Relaxed structures from a DFT study of vanadium on Mo's site beside an adatom of H in free-standing monolayer 2H-MoS2

They can include metastable forms and reference structures, such as a clean host or a free molecule. Learned potentials proposed many of the starting structures, and made any amorphous part.

A slab (HMo35S72V, charge -2, net moment 2 μB), relaxed in r2SCAN+rVV10:
109
Lattice="19.0338 0 0 -9.5169 16.4837 0 0 0 19" pbc="T T F"
S 0.008 1.816 7.396
S 3.175 1.83 7.371
S 6.344 1.829 7.369
S 9.515 1.831 7.369
S 12.685 1.833 7.375
S 15.853 1.855 7.365
S -1.582 4.585 7.368
S 1.587 4.581 7.367
S 4.757 4.578 7.369
S 7.93 4.578 7.369
S 11.103 4.58 7.37
S 14.276 4.587 7.372
S -3.169 7.33 7.367
S 0.002 7.328 7.367
S 3.172 7.326 7.366
S 6.345 7.324 7.369
S 9.518 7.325 7.37
S 12.693 7.328 7.369
S -4.752 10.073 7.367
S -1.583 10.074 7.366
S 1.586 10.072 7.366
S 4.757 10.069 7.368
S 7.932 10.071 7.374
S 11.111 10.07 7.371
S -6.335 12.82 7.369
S -3.167 12.819 7.367
S 0 12.818 7.366
S 3.172 12.819 7.37
S 6.339 12.811 7.361
S 9.534 12.806 7.365
S -7.929 15.579 7.39
S -4.75 15.564 7.366
S -1.585 15.565 7.366
S 1.579 15.566 7.368
S 4.74 15.567 7.358
S 7.973 15.599 7.47
V 0.111 0.045 8.922
Mo 3.196 0 8.924
Mo 9.512 -0.001 8.921
Mo 15.775 0.049 8.923
Mo 4.759 2.747 8.922
Mo 7.93 2.746 8.921
Mo 11.099 2.749 8.922
Mo 1.6 2.759 8.924
Mo 14.271 2.758 8.926
Mo 17.432 2.763 8.924
Mo -3.164 5.504 8.922
Mo 0.001 5.501 8.921
Mo 3.172 5.498 8.921
Mo 6.343 5.494 8.921
Mo 9.517 5.494 8.921
Mo 12.688 5.5 8.922
Mo -4.754 8.244 8.921
Mo -1.583 8.244 8.92
Mo 1.587 8.243 8.92
Mo 4.757 8.238 8.92
Mo 7.931 8.239 8.922
Mo 11.108 8.239 8.922
Mo -6.331 10.989 8.922
Mo -3.167 10.988 8.92
Mo 0.002 10.988 8.919
Mo 3.168 10.987 8.92
Mo 6.338 10.984 8.924
Mo 9.525 10.982 8.925
Mo -7.922 13.721 8.923
Mo -4.749 13.733 8.921
Mo -1.583 13.734 8.92
Mo 1.583 13.732 8.92
Mo 4.758 13.738 8.92
Mo 7.937 13.653 8.922
Mo -3.166 16.479 8.921
Mo 3.162 16.476 8.924
S 7.977 15.602 10.292
S 0.011 1.824 10.453
S 3.179 1.832 10.476
S 6.345 1.829 10.473
S 9.514 1.83 10.473
S 12.681 1.833 10.473
S 15.852 1.86 10.484
S -1.581 4.587 10.476
S 1.588 4.586 10.477
S 4.758 4.579 10.473
S 7.93 4.578 10.473
S 11.102 4.581 10.474
S 14.275 4.591 10.474
S -3.168 7.332 10.475
S 0.003 7.33 10.473
S 3.172 7.327 10.474
S 6.343 7.324 10.473
S 9.518 7.325 10.474
S 12.693 7.329 10.474
S -4.75 10.073 10.475
S -1.582 10.074 10.473
S 1.585 10.073 10.473
S 4.753 10.067 10.473
S 7.931 10.067 10.473
S 11.114 10.068 10.474
S -6.333 12.819 10.475
S -3.166 12.818 10.474
S 0 12.817 10.473
S 3.171 12.819 10.469
S 6.334 12.807 10.481
S 9.537 12.803 10.483
S -7.921 15.577 10.46
S -4.746 15.563 10.478
S -1.584 15.564 10.475
S 1.575 15.564 10.474
S 4.734 15.563 10.486
H 7.902 15.549 11.642

A slab (HMo35S72V, charge +2, net moment 2 μB), relaxed in HSE06:
109
Lattice="18.902 0 0 -9.451 16.3696 0 0 0 19" pbc="T T F"
S 3.161 1.825 7.341
S 6.306 1.819 7.338
S 9.447 1.821 7.338
S 12.594 1.822 7.348
S 15.743 1.818 7.35
S 7.877 4.547 7.335
S 11.022 4.545 7.336
S -1.574 4.559 7.34
S 1.584 4.553 7.343
S 4.729 4.55 7.338
S 14.168 4.551 7.336
S -3.151 7.275 7.336
S 0.001 7.28 7.336
S 3.153 7.278 7.336
S 6.301 7.27 7.337
S 9.448 7.272 7.336
S 12.6 7.274 7.333
S -4.726 10.002 7.336
S -1.572 10.005 7.335
S 1.577 10.003 7.339
S 4.722 9.996 7.343
S 7.875 9.996 7.348
S 11.026 9.994 7.336
S -6.29 12.727 7.341
S -3.145 12.73 7.336
S 0 12.733 7.34
S 6.285 12.707 7.349
S 9.446 12.724 7.349
S -4.716 15.464 7.343
S -1.571 15.461 7.337
S 1.567 15.46 7.344
S 4.696 15.458 7.349
S 0.009 1.81 7.382
S 3.15 12.731 7.351
S -7.878 15.473 7.382
S 7.901 15.475 7.481
Mo 3.164 0.008 8.897
Mo 6.312 0.001 8.889
Mo 9.447 0.003 8.89
Mo 12.583 0.002 8.902
Mo 15.667 0.018 8.914
V 0.088 0.051 8.911
Mo 1.591 2.737 8.896
Mo 4.732 2.732 8.89
Mo 7.875 2.732 8.887
Mo 11.017 2.73 8.89
Mo 14.174 2.74 8.896
Mo -1.574 2.755 8.894
Mo 0.004 5.463 8.889
Mo 3.157 5.465 8.888
Mo 6.304 5.454 8.887
Mo 9.45 5.456 8.886
Mo 12.596 5.46 8.886
Mo 15.742 5.456 8.887
Mo -1.575 8.187 8.885
Mo 1.576 8.184 8.888
Mo 4.726 8.18 8.89
Mo 7.873 8.176 8.89
Mo 11.027 8.178 8.885
Mo 14.175 8.183 8.884
Mo -3.148 10.911 8.885
Mo 0.001 10.913 8.888
Mo 3.148 10.907 8.894
Mo 6.293 10.896 8.902
Mo 9.46 10.905 8.895
Mo 12.596 10.904 8.887
Mo -7.853 13.629 8.895
Mo -4.717 13.641 8.889
Mo -1.576 13.642 8.888
Mo 1.57 13.642 8.894
Mo 4.725 13.641 8.905
Mo 7.851 13.558 8.914
S 7.9 15.474 10.316
S 0.011 1.83 10.421
S 3.168 1.83 10.448
S 6.308 1.82 10.438
S 9.444 1.823 10.44
S 12.587 1.832 10.443
S 7.878 4.548 10.438
S 11.021 4.55 10.437
S -1.575 4.567 10.439
S 1.585 4.561 10.438
S 4.73 4.552 10.438
S 14.166 4.561 10.441
S -3.152 7.278 10.433
S -0.001 7.282 10.437
S 3.151 7.277 10.44
S 6.301 7.267 10.44
S 9.451 7.269 10.437
S 12.601 7.275 10.436
S -4.724 10 10.433
S -1.575 10.003 10.436
S 1.571 9.999 10.44
S 4.715 9.987 10.446
S 7.88 9.984 10.443
S 11.034 9.987 10.441
S -6.284 12.721 10.438
S -3.145 12.727 10.437
S -0.005 12.73 10.44
S 3.14 12.726 10.444
S -7.859 15.464 10.422
S -4.708 15.461 10.438
S -1.573 15.46 10.441
S 1.556 15.459 10.446
S 15.736 1.841 10.45
S 6.273 12.694 10.465
S 9.462 12.706 10.451
S 4.679 15.454 10.465
H 7.868 15.458 11.667

A slab (HMo35S72V), relaxed in HSE06:
109
Lattice="18.902 0 0 -9.451 16.3696 0 0 0 19" pbc="T T F"
S 3.149 1.806 7.842
S 6.298 1.817 7.818
S 9.452 1.817 7.804
S 12.607 1.816 7.805
S 15.761 1.814 7.818
S -1.568 4.533 7.813
S 1.576 4.528 7.821
S 4.725 4.54 7.816
S 7.877 4.545 7.806
S 11.029 4.545 7.802
S 14.182 4.543 7.805
S -3.147 7.272 7.804
S 0.002 7.268 7.807
S 3.152 7.269 7.807
S 6.303 7.274 7.807
S 9.453 7.276 7.806
S 12.603 7.275 7.804
S -4.728 10.007 7.81
S -1.577 10.004 7.805
S 1.577 10.002 7.804
S 4.731 10.005 7.807
S 7.881 10.007 7.816
S 11.027 10.007 7.818
S -6.318 12.745 7.838
S -3.162 12.739 7.819
S -0.001 12.733 7.805
S 3.158 12.733 7.807
S 6.317 12.741 7.821
S 9.461 12.739 7.842
S -4.746 15.468 7.838
S -1.579 15.46 7.81
S 1.58 15.459 7.804
S 4.741 15.461 7.813
S 0.003 1.755 7.878
S -7.918 15.484 7.926
S 7.932 15.489 7.878
Mo 3.164 0.018 9.415
Mo 6.307 0 9.369
Mo 9.455 -0.001 9.352
Mo 15.75 0.006 9.375
V 18.895 0.004 9.411
Mo 1.586 2.723 9.387
Mo 4.732 2.73 9.375
Mo 7.881 2.728 9.356
Mo 11.029 2.726 9.35
Mo 14.177 2.728 9.358
Mo 17.321 2.726 9.375
Mo -3.147 5.455 9.354
Mo 0.002 5.452 9.361
Mo 3.151 5.455 9.361
Mo 6.304 5.456 9.356
Mo 9.454 5.455 9.351
Mo 12.604 5.455 9.35
Mo -4.722 8.182 9.352
Mo -1.573 8.183 9.351
Mo 1.577 8.183 9.352
Mo 4.727 8.184 9.354
Mo 7.878 8.182 9.356
Mo 11.029 8.181 9.356
Mo -6.298 10.908 9.369
Mo -3.15 10.912 9.357
Mo 0.001 10.912 9.351
Mo 3.152 10.912 9.352
Mo 6.302 10.913 9.361
Mo 9.452 10.907 9.375
Mo -4.73 13.644 9.38
Mo -1.574 13.641 9.357
Mo 1.577 13.64 9.351
Mo 4.73 13.642 9.361
Mo 7.885 13.635 9.386
Mo 11.017 13.62 9.415
Mo 3.154 16.367 9.354
S -0.006 1.826 10.91
S 3.167 1.845 10.944
S 6.316 1.822 10.914
S 9.458 1.817 10.9
S 12.6 1.817 10.901
S 15.741 1.825 10.919
S 7.882 4.548 10.902
S 11.03 4.545 10.898
S 14.177 4.549 10.901
S -1.577 4.553 10.911
S 1.577 4.556 10.917
S 4.732 4.557 10.911
S -3.147 7.274 10.899
S 0.001 7.277 10.901
S 3.151 7.278 10.903
S 6.302 7.275 10.902
S 9.453 7.27 10.902
S 12.606 7.27 10.9
S -4.717 9.993 10.906
S -1.571 10.001 10.9
S 1.576 10.003 10.898
S 4.723 10.001 10.903
S 7.87 9.992 10.911
S 11.031 9.989 10.914
S -6.284 12.703 10.935
S -3.142 12.727 10.911
S 0.004 12.729 10.9
S 3.149 12.73 10.901
S 6.294 12.726 10.917
S 9.436 12.705 10.944
S -4.692 15.46 10.935
S -1.562 15.458 10.906
S 1.578 15.458 10.899
S 4.719 15.459 10.911
S 7.867 15.462 10.91
S -7.75 15.388 11.051
H -8.983 16.103 11.198

A slab (HMo35S72V, charge -1, net moment 1 μB), relaxed in HSE06:
109
Lattice="18.902 0 0 -9.451 16.3696 0 0 0 19" pbc="T T F"
S 0.013 1.841 7.733
S 9.444 1.817 7.75
S 12.596 1.815 7.733
S 15.753 1.818 7.726
S 11.023 4.549 7.745
S -1.569 4.564 7.729
S 14.177 4.553 7.733
S -3.149 7.285 7.741
S 0.005 7.279 7.749
S 12.599 7.282 7.749
S 3.149 12.725 7.749
S 4.713 15.446 7.729
S 7.863 15.438 7.733
S 1.567 15.454 7.741
S 3.159 1.793 7.81
S 6.293 1.816 7.777
S 1.588 4.542 7.765
S 4.724 4.54 7.776
S 7.872 4.546 7.761
S 3.154 7.274 7.762
S 6.301 7.275 7.766
S 9.45 7.279 7.761
S -4.729 10.013 7.76
S -1.578 10.01 7.751
S 1.576 10.003 7.753
S 4.728 10.001 7.762
S 7.882 10.008 7.776
S 11.025 10.011 7.777
S -3.167 12.741 7.775
S -0.007 12.731 7.751
S 6.311 12.724 7.765
S 9.478 12.737 7.81
S -6.32 12.752 7.807
S -4.753 15.467 7.807
S -1.585 15.458 7.76
S -7.913 15.481 7.9
V 18.805 0.056 9.2
Mo -1.581 2.748 9.269
Mo 1.597 2.735 9.324
Mo 4.732 2.73 9.337
Mo 7.88 2.727 9.309
Mo 11.028 2.726 9.287
Mo 14.175 2.729 9.273
Mo -3.147 5.463 9.281
Mo -0.001 5.461 9.295
Mo 3.15 5.463 9.316
Mo 6.303 5.457 9.314
Mo 9.453 5.455 9.301
Mo 12.604 5.456 9.287
Mo -4.722 8.184 9.296
Mo -1.574 8.188 9.294
Mo 1.575 8.187 9.302
Mo 4.724 8.186 9.311
Mo 7.876 8.182 9.314
Mo 11.029 8.181 9.309
Mo -6.293 10.905 9.326
Mo -3.148 10.912 9.309
Mo 0 10.913 9.299
Mo 3.148 10.912 9.302
Mo 6.295 10.91 9.316
Mo 9.453 10.906 9.336
Mo -4.725 13.641 9.346
Mo -1.573 13.639 9.309
Mo 1.573 13.638 9.294
Mo 4.721 13.639 9.295
Mo 7.881 13.619 9.324
Mo -3.14 16.367 9.326
Mo 0.002 16.366 9.296
Mo 3.146 16.364 9.282
Mo 6.28 16.364 9.269
Mo 3.177 0.014 9.402
Mo 11.027 13.611 9.402
S -0.021 1.797 10.803
S 9.464 1.816 10.844
S 12.609 1.816 10.826
S 15.753 1.818 10.81
S -1.581 4.546 10.832
S 11.036 4.541 10.838
S 14.183 4.541 10.826
S -3.146 7.27 10.838
S -0.004 7.277 10.844
S 12.61 7.265 10.844
S -1.57 9.999 10.848
S 1.572 10.005 10.849
S 0.006 12.729 10.848
S 3.147 12.734 10.844
S 1.581 15.459 10.838
S 4.723 15.465 10.832
S 7.884 15.489 10.803
S 6.32 1.821 10.871
S 3.155 1.855 10.901
S 7.884 4.547 10.854
S 1.566 4.559 10.859
S 4.729 4.561 10.868
S 3.145 7.282 10.858
S 6.3 7.276 10.859
S 9.455 7.268 10.854
S -4.712 9.987 10.857
S 4.717 10.004 10.858
S 7.865 9.994 10.868
S 11.033 9.985 10.871
S -6.271 12.683 10.904
S -3.133 12.722 10.868
S 6.286 12.734 10.859
S 9.422 12.709 10.901
S -4.668 15.458 10.904
S -1.554 15.456 10.857
S -7.619 15.312 11.178
H -8.794 15.991 11.274

A slab (HMo35S72V, charge -1, net moment 1 μB), relaxed in HSE06:
109
Lattice="18.902 0 0 -9.451 16.3696 0 0 0 19" pbc="T T F"
S 0.011 1.784 7.394
S 3.151 1.819 7.368
S 6.298 1.818 7.362
S 9.449 1.819 7.362
S 12.6 1.826 7.369
S 15.743 1.843 7.361
S -1.57 4.544 7.365
S 1.574 4.545 7.361
S 4.724 4.545 7.362
S 7.875 4.546 7.362
S 11.025 4.549 7.363
S 14.176 4.557 7.362
S -3.148 7.277 7.36
S 0.001 7.274 7.36
S 3.15 7.273 7.361
S 6.3 7.273 7.362
S 9.452 7.273 7.363
S 12.606 7.278 7.36
S -4.723 10.005 7.36
S -1.574 10.004 7.359
S 1.574 10.003 7.36
S 4.726 9.999 7.365
S 7.882 9.999 7.369
S 11.034 9.998 7.363
S -6.301 12.738 7.366
S -3.151 12.733 7.361
S -0.001 12.731 7.36
S 3.153 12.733 7.367
S 6.301 12.723 7.364
S 9.468 12.712 7.362
S -7.9 15.487 7.394
S -4.727 15.46 7.362
S -1.577 15.46 7.361
S 1.571 15.462 7.365
S 4.718 15.464 7.364
S 7.922 15.486 7.466
V 0.074 0.043 8.919
Mo 3.16 0.001 8.915
Mo 6.3 -0.001 8.908
Mo 9.445 0.001 8.907
Mo 12.593 0.003 8.913
Mo 15.693 0.057 8.919
Mo 1.581 2.735 8.914
Mo 4.728 2.729 8.91
Mo 7.874 2.727 8.907
Mo 11.021 2.73 8.909
Mo 14.173 2.748 8.914
Mo 17.324 2.728 8.914
Mo -3.148 5.462 8.908
Mo 0.003 5.459 8.909
Mo 3.149 5.456 8.908
Mo 6.299 5.455 8.907
Mo 9.45 5.456 8.907
Mo 12.602 5.463 8.908
Mo -4.722 8.187 8.906
Mo -1.573 8.186 8.906
Mo 1.575 8.184 8.906
Mo 4.724 8.179 8.908
Mo 7.876 8.179 8.909
Mo 11.032 8.181 8.908
Mo -6.295 10.912 8.909
Mo -3.148 10.914 8.906
Mo -0.001 10.912 8.905
Mo 3.146 10.912 8.908
Mo 6.3 10.904 8.914
Mo 9.466 10.9 8.914
Mo -4.721 13.642 8.909
Mo -1.576 13.641 8.906
Mo 1.572 13.637 8.908
Mo 4.727 13.642 8.912
Mo 7.896 13.562 8.919
Mo 11.025 13.638 8.915
S 7.925 15.488 10.293
S 0.014 1.799 10.439
S -7.885 15.481 10.44
S 3.157 1.822 10.458
S 6.3 1.818 10.454
S 9.447 1.818 10.453
S 12.595 1.828 10.455
S 15.74 1.855 10.469
S 4.725 4.547 10.454
S 7.875 4.546 10.453
S -1.57 4.551 10.455
S 1.575 4.552 10.458
S 11.024 4.55 10.453
S 14.175 4.563 10.457
S -3.147 7.28 10.453
S 0.001 7.277 10.453
S 3.149 7.274 10.453
S 6.298 7.272 10.454
S 9.453 7.271 10.453
S 12.607 7.278 10.454
S -4.72 10.004 10.453
S -1.574 10.004 10.452
S 1.572 10.003 10.452
S 4.72 9.994 10.453
S 7.881 9.993 10.456
S 11.039 9.993 10.457
S -6.295 12.735 10.455
S -3.148 12.731 10.453
S -0.002 12.729 10.452
S 3.149 12.731 10.451
S 6.291 12.715 10.463
S 9.477 12.703 10.47
S -4.72 15.457 10.459
S -1.577 15.459 10.453
S 1.565 15.459 10.453
S 4.706 15.46 10.463
H 7.884 15.465 11.641

A slab (HMo35S72V, charge -2), relaxed in HSE06:
109
Lattice="18.902 0 0 -9.451 16.3696 0 0 0 19" pbc="T T F"
S -0.007 1.846 7.676
S 9.433 1.818 7.723
S 12.584 1.819 7.699
S 15.736 1.828 7.677
S 1.58 4.544 7.718
S 4.715 4.528 7.748
S 7.863 4.546 7.735
S -1.579 4.57 7.687
S 11.013 4.554 7.717
S 14.168 4.562 7.699
S -3.152 7.289 7.709
S 0.003 7.284 7.711
S 3.152 7.274 7.727
S 6.298 7.277 7.737
S 9.446 7.287 7.735
S 12.593 7.291 7.723
S -4.727 10.016 7.734
S -1.577 10.011 7.72
S 1.575 10.004 7.718
S 4.728 10.004 7.728
S 7.887 10.021 7.748
S -0.007 12.73 7.721
S 3.145 12.726 7.711
S 6.307 12.73 7.719
S -1.587 15.455 7.734
S 1.562 15.455 7.709
S 4.704 15.452 7.687
S 7.851 15.453 7.677
S 3.149 1.772 7.789
S 6.281 1.809 7.755
S 11.025 10.025 7.755
S -3.162 12.739 7.751
S -6.308 12.756 7.787
S 9.491 12.756 7.789
S -4.75 15.454 7.787
S -7.894 15.47 7.88
V 18.802 0.061 9.1
Mo 15.725 0.004 9.22
Mo 14.166 2.734 9.233
Mo 17.31 2.75 9.22
Mo -3.151 5.466 9.246
Mo 3.142 16.365 9.246
Mo 1.559 2.737 9.269
Mo 4.719 2.721 9.312
Mo 7.87 2.726 9.283
Mo 11.019 2.729 9.257
Mo -0.004 5.464 9.252
Mo 3.139 5.461 9.279
Mo 6.293 5.457 9.285
Mo 9.445 5.46 9.274
Mo 12.597 5.462 9.257
Mo -4.721 8.186 9.268
Mo -1.574 8.188 9.26
Mo 1.573 8.188 9.266
Mo 4.72 8.188 9.278
Mo 7.871 8.191 9.285
Mo 11.025 8.191 9.283
Mo -6.285 10.907 9.303
Mo -3.141 10.909 9.283
Mo 0.002 10.912 9.267
Mo 3.147 10.913 9.266
Mo 6.291 10.921 9.279
Mo 9.454 10.922 9.312
Mo -4.709 13.632 9.331
Mo -1.567 13.635 9.283
Mo 1.573 13.639 9.26
Mo 4.717 13.642 9.252
Mo 7.862 13.65 9.27
Mo -3.138 16.359 9.303
Mo 0.001 16.365 9.268
Mo -7.837 13.619 9.4
Mo -6.263 16.345 9.4
S -0.033 1.759 10.74
S 7.913 15.519 10.739
S 6.308 1.818 10.846
S 9.458 1.817 10.815
S 12.605 1.819 10.79
S 15.747 1.821 10.762
S -1.58 4.543 10.792
S 1.552 4.548 10.813
S 7.874 4.549 10.825
S 11.029 4.545 10.807
S 14.179 4.544 10.79
S 4.713 4.557 10.836
S -3.145 7.269 10.806
S -0.004 7.273 10.806
S 3.14 7.281 10.823
S 6.293 7.279 10.828
S 9.449 7.275 10.825
S 12.607 7.27 10.815
S -4.705 9.984 10.833
S -1.563 9.995 10.818
S 1.575 10.004 10.814
S 4.716 10.01 10.823
S 7.861 10.008 10.836
S 11.031 9.997 10.846
S -3.118 12.713 10.848
S 0.014 12.726 10.818
S 3.151 12.737 10.807
S 6.289 12.752 10.814
S -1.548 15.452 10.833
S 1.584 15.459 10.806
S 4.727 15.467 10.792
S 3.124 1.85 10.866
S -6.249 12.671 10.896
S 9.412 12.738 10.867
S -4.648 15.445 10.896
S -7.538 15.264 11.255
H -8.702 15.936 11.324

A slab (HMo35S72V, charge -2), relaxed in HSE06:
109
Lattice="18.902 0 0 -9.451 16.3696 0 0 0 19" pbc="T T F"
S 7.833 9.988 7.341
S 11.069 9.987 7.341
S 0 1.764 7.45
S 3.142 1.813 7.412
S 6.293 1.809 7.407
S 9.451 1.809 7.402
S 12.609 1.809 7.407
S 15.76 1.813 7.411
S -1.568 4.539 7.402
S 1.568 4.539 7.402
S 4.716 4.543 7.398
S 7.869 4.538 7.389
S 11.032 4.538 7.389
S 14.186 4.542 7.397
S -3.141 7.275 7.397
S 0 7.277 7.404
S 3.141 7.275 7.398
S 6.284 7.267 7.38
S 9.451 7.268 7.371
S 12.618 7.267 7.379
S -4.721 10.013 7.402
S -1.575 10.008 7.41
S 1.575 10.008 7.41
S 4.722 10.013 7.402
S -3.167 12.736 7.425
S 0 12.732 7.416
S 3.166 12.736 7.424
S -6.337 12.758 7.45
S 6.337 12.758 7.45
S 9.451 12.775 7.448
S -4.743 15.452 7.423
S -1.581 15.454 7.414
S 1.581 15.454 7.414
S 4.743 15.452 7.422
S -7.927 15.466 7.488
S 7.927 15.467 7.487
Mo 9.452 10.871 8.809
Mo 7.874 2.725 8.944
Mo 11.028 2.725 8.944
Mo -3.144 5.458 8.946
Mo 3.144 5.458 8.946
Mo 6.296 5.457 8.936
Mo 9.451 5.453 8.925
Mo 12.606 5.456 8.935
Mo -4.721 8.183 8.939
Mo 4.721 8.183 8.939
Mo 7.867 8.181 8.909
Mo 11.035 8.181 8.909
Mo 6.308 10.905 8.946
Mo 12.594 10.904 8.945
V 0.001 0.018 8.989
Mo 3.153 0.015 8.973
Mo 15.749 0.015 8.972
Mo -1.577 2.732 8.959
Mo 1.577 2.732 8.959
Mo 4.723 2.732 8.952
Mo 14.179 2.732 8.951
Mo 0 5.458 8.95
Mo -1.574 8.185 8.951
Mo 1.574 8.185 8.951
Mo -3.151 10.909 8.959
Mo 0 10.912 8.96
Mo 3.151 10.909 8.959
Mo -4.736 13.646 8.98
Mo -1.578 13.638 8.963
Mo 1.577 13.638 8.963
Mo 4.735 13.646 8.98
Mo 7.913 13.652 9.05
Mo 10.988 13.652 9.05
Mo -3.156 16.365 8.962
Mo 0 16.366 8.956
Mo 3.156 16.365 8.961
S 7.924 10.019 10.449
S 10.979 10.019 10.449
S 0 1.796 10.489
S 3.152 1.836 10.51
S 6.3 1.824 10.497
S 9.451 1.823 10.493
S 12.602 1.824 10.497
S 15.75 1.836 10.51
S -1.573 4.551 10.501
S 1.573 4.551 10.501
S 4.726 4.555 10.491
S 7.878 4.554 10.48
S 11.024 4.554 10.48
S 14.176 4.555 10.491
S -3.153 7.275 10.492
S 0 7.275 10.498
S 3.153 7.275 10.493
S 6.308 7.282 10.478
S 9.451 7.284 10.454
S 12.594 7.282 10.477
S -4.737 9.995 10.493
S -1.576 9.998 10.505
S 1.576 9.999 10.505
S 4.737 9.995 10.493
S -6.295 12.708 10.531
S -3.152 12.726 10.512
S 0 12.729 10.509
S 3.152 12.726 10.512
S 6.295 12.709 10.531
S -7.904 15.528 10.511
S -4.73 15.466 10.522
S -1.576 15.46 10.506
S 1.576 15.46 10.506
S 4.73 15.467 10.522
S 7.904 15.529 10.511
S 9.451 12.936 10.812
H 9.449 14.048 11.659

A slab (HMo35S72V, charge -1, net moment 1 μB), relaxed in HSE06:
109
Lattice="18.902 0 0 -9.451 16.3696 0 0 0 19" pbc="T T F"
S 0 1.768 7.441
S 3.146 1.817 7.405
S 6.296 1.814 7.401
S 9.451 1.815 7.398
S 12.606 1.814 7.401
S 15.757 1.817 7.405
S -1.569 4.542 7.398
S 1.569 4.542 7.398
S 4.718 4.546 7.395
S 7.871 4.544 7.388
S 11.031 4.544 7.388
S 14.185 4.546 7.394
S -3.145 7.28 7.398
S 0 7.28 7.402
S 3.145 7.28 7.398
S 6.287 7.273 7.385
S 9.451 7.275 7.381
S 12.615 7.273 7.385
S -4.724 10.018 7.409
S -1.575 10.011 7.408
S 1.575 10.011 7.408
S 4.724 10.018 7.409
S 7.846 9.998 7.367
S 11.056 9.998 7.367
S -3.157 12.739 7.418
S 0 12.736 7.411
S 3.157 12.739 7.418
S -6.32 12.757 7.44
S 6.32 12.757 7.439
S -4.736 15.459 7.416
S -1.578 15.459 7.409
S 1.579 15.459 7.409
S 4.736 15.459 7.415
S 9.451 12.754 7.467
S -7.92 15.476 7.468
S 7.92 15.476 7.468
Mo 4.725 2.733 8.947
Mo 7.875 2.729 8.941
Mo 11.027 2.729 8.941
Mo 14.177 2.733 8.947
Mo -3.145 5.459 8.944
Mo 0 5.459 8.947
Mo 3.146 5.459 8.944
Mo 6.297 5.458 8.936
Mo 9.451 5.456 8.929
Mo 12.605 5.458 8.936
Mo -4.723 8.187 8.944
Mo -1.574 8.189 8.95
Mo 1.574 8.189 8.95
Mo 4.723 8.187 8.944
Mo 7.867 8.181 8.924
Mo 11.035 8.181 8.924
Mo 9.451 10.861 8.876
V 0 0.013 8.973
Mo 3.154 0.016 8.966
Mo 6.299 0.001 8.956
Mo 9.451 0.002 8.952
Mo 12.603 0.001 8.956
Mo 15.748 0.016 8.965
Mo -1.578 2.731 8.952
Mo 1.578 2.731 8.953
Mo -6.299 10.923 8.961
Mo -3.148 10.916 8.959
Mo 0 10.916 8.957
Mo 3.149 10.916 8.959
Mo 6.3 10.923 8.961
Mo -4.727 13.649 8.973
Mo -1.575 13.644 8.959
Mo 1.575 13.644 8.959
Mo 4.727 13.649 8.973
Mo -7.879 13.659 9.018
Mo 7.879 13.659 9.018
S 0 1.79 10.478
S 3.153 1.836 10.503
S 6.302 1.827 10.494
S 9.451 1.826 10.491
S 12.6 1.827 10.494
S 15.749 1.836 10.503
S -1.572 4.549 10.496
S 1.572 4.549 10.496
S 4.725 4.554 10.489
S 7.877 4.553 10.481
S 11.025 4.553 10.481
S 14.177 4.554 10.489
S -3.15 7.276 10.493
S 0 7.276 10.496
S 3.151 7.276 10.493
S 6.303 7.276 10.483
S 9.451 7.278 10.468
S 12.599 7.276 10.483
S -4.726 10 10.5
S -1.574 10.003 10.503
S 1.574 10.003 10.503
S 4.726 10 10.5
S 7.89 10 10.473
S 11.012 10 10.473
S -6.286 12.728 10.529
S -3.145 12.733 10.51
S 0 12.734 10.506
S 3.145 12.733 10.51
S 6.286 12.728 10.529
S -7.903 15.525 10.495
S -4.725 15.472 10.515
S -1.574 15.466 10.503
S 1.574 15.466 10.503
S 4.725 15.472 10.515
S 7.903 15.525 10.495
S 9.451 12.872 10.706
H 9.451 13.89 11.633
